Relaxed crystal structures

In23Se28 (Cm), relaxed in r2SCAN+rVV10:
{"group": "Cm", "cell": {"a": 18.875, "b": 8.078, "c": 18.357, "beta": 109.28}, "sites": [["In", "2a", 0, 0, 0], ["In", "2a", 0.0291, 0, 0.2363], ["In", "2a", 0.1208, 0, 0.7304], ["In", "2a", 0.1563, 0, 0.0609], ["In", "2a", 0.3944, 0, 0.5879], ["In", "2a", 0.4974, 0, 0.0014], ["In", "2a", 0.5282, 0, 0.2353], ["In", "2a", 0.6182, 0, 0.7252], ["In", "2a", 0.6551, 0, 0.059], ["In", "2a", 0.7848, 0, 0.918], ["In", "2a", 0.8937, 0, 0.5868], ["In", "4b", 0.0871, 0.2492, 0.4667], ["In", "4b", 0.2116, 0.2505, 0.3165], ["In", "4b", 0.256, 0.2505, 0.6579], ["In", "4b", 0.3354, 0.251, 0.1414], ["In", "4b", 0.3678, 0.2496, 0.3773], ["In", "4b", 0.4781, 0.2499, 0.7968], ["Se", "2a", 0.074, 0, 0.8511], ["Se", "2a", 0.1481, 0, 0.3727], ["Se", "2a", 0.1521, 0, 0.5974], ["Se", "2a", 0.2675, 0, 0.1958], ["Se", "2a", 0.3652, 0, 0.723], ["Se", "2a", 0.4151, 0, 0.0978], ["Se", "2a", 0.4445, 0, 0.4626], ["Se", "2a", 0.5748, 0, 0.8502], ["Se", "2a", 0.6472, 0, 0.3723], ["Se", "2a", 0.6525, 0, 0.5941], ["Se", "2a", 0.7662, 0, 0.1958], ["Se", "2a", 0.8653, 0, 0.7225], ["Se", "2a", 0.9153, 0, 0.0963], ["Se", "2a", 0.944, 0, 0.4624], ["Se", "4b", 0.004, 0.25, 0.6586], ["Se", "4b", 0.099, 0.2494, 0.1852], ["Se", "4b", 0.218, 0.2525, 0.7844], ["Se", "4b", 0.2186, 0.25, 0.0069], ["Se", "4b", 0.296, 0.2493, 0.5309], ["Se", "4b", 0.423, 0.2509, 0.916], ["Se", "4b", 0.4513, 0.2507, 0.283]]}

In5Se8 (F-43m), relaxed in r2SCAN+rVV10:
{"group": "F-43m", "cell": {"a": 11.156}, "sites": [["In", "4a", 0, 0, 0], ["In", "16e", 0.3845, 0.3845, 0.3845], ["Se", "16e", 0.1346, 0.1346, 0.1346], ["Se", "16e", 0.6261, 0.6261, 0.6261]]}

In4AsSe3 (I4/mmm), relaxed in r2SCAN+rVV10:
{"group": "I4/mmm", "cell": {"a": 5.763, "c": 11.574}, "sites": [["In", "4c", 0, 0.5, 0], ["In", "4e", 0, 0, 0.2434], ["As", "2a", 0, 0, 0], ["Se", "2b", 0, 0, 0.5], ["Se", "4d", 0, 0.5, 0.25]]}

In4SbSe3 (I4/mmm), relaxed in r2SCAN+rVV10:
{"group": "I4/mmm", "cell": {"a": 5.901, "c": 11.669}, "sites": [["In", "4c", 0, 0.5, 0], ["In", "4e", 0, 0, 0.2545], ["Sb", "2a", 0, 0, 0], ["Se", "2b", 0, 0, 0.5], ["Se", "4d", 0, 0.5, 0.25]]}

InGaSe2 (I4/mcm), relaxed in r2SCAN+rVV10:
{"group": "I4/mcm", "cell": {"a": 8.016, "c": 6.296}, "sites": [["In", "4a", 0, 0, 0.25], ["Ga", "4b", 0, 0.5, 0.25], ["Se", "8h", 0.1632, 0.6632, 0]]}

ScIn2Se4 (R-3m), relaxed in r2SCAN+rVV10:
{"group": "R-3m", "cell": {"a": 4.036, "c": 40.732}, "sites": [["Sc", "3a", 0, 0, 0], ["In", "6c", 0, 0, 0.2337], ["Se", "6c", 0, 0, 0.1299], ["Se", "6c", 0, 0, 0.2981]]}
